Relaxed surfaces of Au4CsSb12 (Im-3)

Miller indices refer to the conventional cell with roughly a = 9.8 Å. A slab's termination, or an adsorbate's site, needn't be the most stable one. Unless it was free, the lattice is the bulk crystal's, which may come from another functional.

A (110) slab (16 Au, 4 Cs and 48 Sb atoms), relaxed in r2SCAN with the first 30 atoms held:
68
Lattice="8.5597 0 0 -2.8532 16.1404 0 0 0 30.358" pbc="T T F"
Sb 2.834 2.004 12.705
Sb 5.687 10.074 12.705
Sb 6.874 0.575 13.091
Sb 2.834 6.289 13.091
Sb 1.168 8.646 13.091
Sb 5.687 14.359 13.091
Au 4.28 0 14.135
Au 1.427 4.035 14.135
Cs 5.706 4.035 14.135
Au -1.427 8.07 14.135
Cs 0 12.105 14.135
Au 4.28 12.105 14.135
Sb 0.019 1.781 15.179
Sb 4.539 7.495 15.179
Sb 2.873 9.851 15.179
Sb -1.168 15.565 15.179
Sb 0.019 6.066 15.565
Sb 2.873 14.137 15.565
Sb 4.539 1.401 16.609
Sb 2.834 3.812 16.609
Sb -1.168 9.471 16.609
Sb 5.687 11.883 16.609
Au 7.133 2.018 17.629
Au 4.28 6.053 17.629
Sb 1.686 7.245 17.606
Au 1.427 10.088 17.629
Au -1.427 14.123 17.629
Sb 4.539 15.315 17.606
Sb 6.874 4.861 17.653
Sb 1.168 12.931 17.653
Sb 7.413 3.562 8.315
Sb 5.792 5.92 8.418
Sb 2.76 2.309 8.685
Sb 5.955 9.909 8.716
Sb 1.347 4.77 9.119
Sb -0.707 7.81 9.142
Sb 4.698 13.68 9.6
Sb 2.954 15.972 9.588
Sb 1.166 0.784 10.638
Sb 3.966 8.898 10.62
Sb -1.014 11.34 10.634
Au 7.112 2.043 10.695
Sb 4.534 3.293 10.701
Au -1.36 14.119 10.778
Au 4.418 6.105 10.856
Au 1.526 10.307 10.997
Sb 0.07 4.229 11.631
Sb 3.012 12.486 11.606
Sb 1.227 14.811 11.594
Sb 7.018 6.7 11.663
Sb 5.653 8.305 18.55
Sb 2.778 0.245 18.586
Sb 1.159 2.621 18.61
Sb 3.992 10.648 18.568
Sb 0.013 6.162 19.628
Sb 2.866 14.048 19.713
Sb 5.951 2.702 20.195
Sb 0.001 10.204 20.169
Au 5.025 12.566 20.214
Au 4.892 0.327 20.293
Sb 4.056 4.889 20.265
Sb -0.948 12.809 20.335
Au 1.471 4.225 20.85
Au 7.03 8.076 20.855
Cs 0.178 0.001 21.543
Cs 3.019 8.51 21.743
Sb 7.705 3.789 22.203
Sb 5.911 6.069 22.252

A (110) slab (8 Au, 2 Cs and 24 Sb atoms), relaxed in r2SCAN with the first 14 atoms held:
34
Lattice="8.5597 0 0 -2.8532 8.0702 0 0 0 29.9721" pbc="T T F"
Sb 2.873 2.254 12.705
Sb 4.539 4.61 12.705
Cs 0 0 13.749
Au 4.28 0 13.749
Au -1.427 4.035 13.749
Sb 1.168 3.46 14.793
Sb 2.834 5.816 14.793
Sb 5.687 2.031 15.179
Sb -1.686 5.436 16.223
Sb 0.019 7.847 16.223
Au 1.427 2.018 17.243
Sb 4.021 3.209 17.22
Au 4.28 6.053 17.243
Sb 7.392 0.826 17.267
Sb -0.205 6.198 8.3
Sb 3.84 1.44 9.191
Sb 5.629 3.97 9.191
Sb 1.586 4.931 10.128
Sb -1.868 7.373 10.249
Au 1.389 2.088 10.378
Au 4.201 6.064 10.378
Sb 5.607 0.278 11.166
Sb 7.313 2.692 11.166
Sb -0.018 6.065 12.285
Sb 0.053 4.26 18.201
Sb 1.707 6.6 18.201
Sb 5.665 2.047 19.229
Sb 1.633 0.627 19.852
Sb 5.66 6.321 19.852
Au 4.265 0.059 20.465
Au 7.073 4.03 20.465
Cs 2.992 3.937 21.547
Sb -0.254 1.928 21.733
Sb 3.804 7.667 21.733

A (310) slab (16 Au, 4 Cs and 48 Sb atoms), relaxed in r2SCAN:
68
Lattice="9.8839 0 0 -4.942 15.6279 0 0 0 28.8823" pbc="T T F"
Cs 4.932 12.427 8.774
Sb 4.964 5.98 9.205
Sb 9.568 0.922 9.292
Sb -1.486 10.677 9.349
Au 2.171 0.018 9.389
Sb 1.385 10.871 9.425
Sb 1.49 7.304 9.55
Sb -1.418 7.345 9.583
Sb 6.476 2.24 9.824
Sb 3.564 2.311 9.862
Au 2.505 4.847 10.117
Au 7.402 4.846 10.107
Sb 4.951 8.603 10.092
Sb 1.443 13.685 10.107
Sb -1.396 13.537 10.229
Sb 0.009 3.632 10.298
Au 2.489 9.153 11.438
Au -2.467 9.174 11.506
Sb 4.897 15.364 11.925
Sb 3.497 1.162 12.516
Sb 6.452 1.169 12.497
Sb 0.042 9.97 12.6
Sb 3.546 4.916 12.673
Sb 6.389 4.909 12.66
Au 2.467 14.031 12.679
Au -2.393 13.984 12.771
Sb -3.492 11.325 13.04
Sb 3.47 11.316 13.026
Sb 0.029 2.443 13.093
Cs 0.026 6.237 13.069
Sb 0.073 12.716 13.416
Sb 3.524 7.698 13.599
Sb 6.399 7.674 13.588
Au 2.51 3.117 14.445
Au 7.452 3.134 14.437
Sb -3.485 14.205 15.294
Sb 3.524 14.181 15.283
Sb 0.073 9.163 15.467
Cs 4.968 0.014 15.813
Sb 4.971 3.808 15.79
Sb 6.392 10.554 15.843
Sb 3.47 10.563 15.856
Au -2.393 7.895 16.111
Sb 1.447 1.342 16.222
Sb 8.488 1.335 16.21
Au 2.467 7.848 16.203
Sb 0.042 11.909 16.282
Sb -1.445 5.089 16.366
Sb 1.51 5.082 16.385
Sb 4.897 6.515 16.958
Au -2.467 12.705 17.376
Au 2.489 12.726 17.444
Sb 4.951 2.619 18.585
Sb -1.396 8.342 18.653
Au 2.46 1.405 18.776
Au 7.447 1.404 18.766
Sb 1.443 8.194 18.776
Sb 4.951 13.276 18.79
Sb 8.506 3.94 19.021
Sb 1.534 4.011 19.058
Sb -1.418 14.534 19.3
Sb 1.49 14.575 19.332
Au 7.113 6.233 19.493
Sb 1.385 11.008 19.457
Sb -1.486 11.202 19.533
Sb 4.626 5.329 19.59
Sb 0.022 0.272 19.678
Cs 4.932 9.452 20.108

A (100) slab (12 Au, 3 Cs and 36 Sb atoms), relaxed in r2SCAN:
51
Lattice="9.8839 0 0 0 9.8839 0 0 0 31.2059" pbc="T T F"
Sb 8.492 4.656 9.108
Sb 1.392 5.228 9.108
Sb 9.547 1.405 9.291
Au 2.07 2.682 9.315
Au 7.814 7.201 9.315
Sb 0.337 8.479 9.291
Cs 4.942 4.942 10.229
Sb 6.594 1.484 10.682
Sb 3.29 8.4 10.682
Sb 3.64 1.324 10.927
Sb 6.244 8.56 10.927
Sb 8.424 4.912 11.988
Sb 1.46 4.972 11.988
Sb 9.876 1.501 12.124
Sb 0.008 8.383 12.124
Au 2.466 2.474 13.207
Au 7.43 2.486 13.167
Au 2.454 7.398 13.167
Au 7.418 7.41 13.207
Sb 6.375 0.027 14.127
Sb 3.509 9.857 14.127
Sb 4.947 3.482 14.16
Sb 4.937 6.402 14.16
Cs 0 0 15.603
Sb 1.48 3.505 15.608
Sb 8.404 3.505 15.598
Sb 1.48 6.379 15.598
Sb 8.404 6.379 15.608
Sb 4.937 3.482 17.045
Sb 4.947 6.402 17.045
Sb 3.509 0.027 17.079
Sb 6.375 9.857 17.079
Au 2.454 2.486 18.039
Au 7.418 2.474 17.999
Au 2.466 7.41 17.999
Au 7.43 7.398 18.039
Sb 0.008 1.501 19.082
Sb 9.876 8.383 19.082
Sb 1.46 4.912 19.217
Sb 8.424 4.972 19.217
Sb 6.244 1.324 20.279
Sb 3.64 8.56 20.279
Sb 3.29 1.484 20.524
Sb 6.594 8.4 20.524
Cs 4.942 4.942 20.976
Sb 0.337 1.405 21.915
Au 7.814 2.682 21.891
Au 2.07 7.201 21.891
Sb 9.547 8.479 21.915
Sb 1.392 4.656 22.098
Sb 8.492 5.228 22.098

A (321) slab (16 Au, 4 Cs and 48 Sb atoms), relaxed in r2SCAN with the first 24 atoms held:
68
Lattice="8.5597 0 0 -2.8532 21.3518 0 0 0 27.4869" pbc="T T F"
Au 1.427 5.338 12.007
Au 4.28 16.014 12.007
Sb -0.019 18.038 12.41
Sb 0.019 9.814 12.641
Sb 7.392 6.255 12.769
Sb 1.168 2.644 12.915
Sb 5.726 20.426 13.097
Sb -1.686 15.812 13.182
Au 7.133 1.525 13.327
Au 1.427 12.201 13.327
Cs 5.706 12.201 13.327
Sb 4.539 8.59 13.473
Sb 5.687 3.976 13.558
Sb 4.539 0.407 13.74
Sb 4.021 18.147 13.886
Sb 2.834 14.588 14.014
Sb 2.873 6.364 14.244
Au 7.133 8.388 14.648
Au 1.427 19.064 14.648
Sb 2.834 10.413 15.052
Sb 2.873 2.188 15.283
Sb -1.168 19.981 15.41
Sb 1.168 16.37 15.556
Sb 0.019 12.8 15.738
Sb 2.004 2.277 8.578
Sb 0.2 0.041 8.949
Sb 0.687 11.871 8.879
Sb -0.999 15.722 8.859
Cs 2.188 19.788 8.929
Sb 0.158 4.102 9.752
Au 4.428 2.213 9.916
Au -1.603 13.197 9.865
Sb 5.586 17.422 9.923
Sb 4.39 14.012 10.028
Sb 7.163 10.428 10.081
Sb 7.029 1.845 10.523
Sb 1.482 16.283 10.555
Sb 5.517 7.014 10.662
Sb 1.142 7.872 10.798
Au -1.58 19.642 10.783
Sb 2.758 11.7 10.891
Au 3.556 9.053 11.021
Sb 4.054 4.621 11.247
Sb 2.74 0.654 11.415
Sb 0.157 14.107 11.757
Sb 1.135 8.172 15.7
Au 4.168 4.596 15.815
Au -1.343 15.131 15.817
Sb 7.342 1.335 16.114
Sb 5.88 17.561 16.061
Sb 4.657 14.193 16.443
Sb 6.868 10.519 16.578
Sb 2.747 20.611 17.139
Au 1.32 0.713 17.185
Au 4.316 11.552 17.198
Sb 5.46 3.122 17.723
Sb 6.365 7.613 17.694
Sb 2.963 16.028 17.914
Cs 0.564 4.509 18.009
Sb 3.969 6.261 17.972
Sb 1.787 12.441 18.003
Au 4.267 18.406 18.041
Au 2.294 8.442 18.086
Sb 3.67 0.998 18.62
Sb 0.244 10.151 18.767
Cs -0.159 18.388 18.92
Sb 5.139 20.865 18.932
Sb 4.598 9.518 19.011
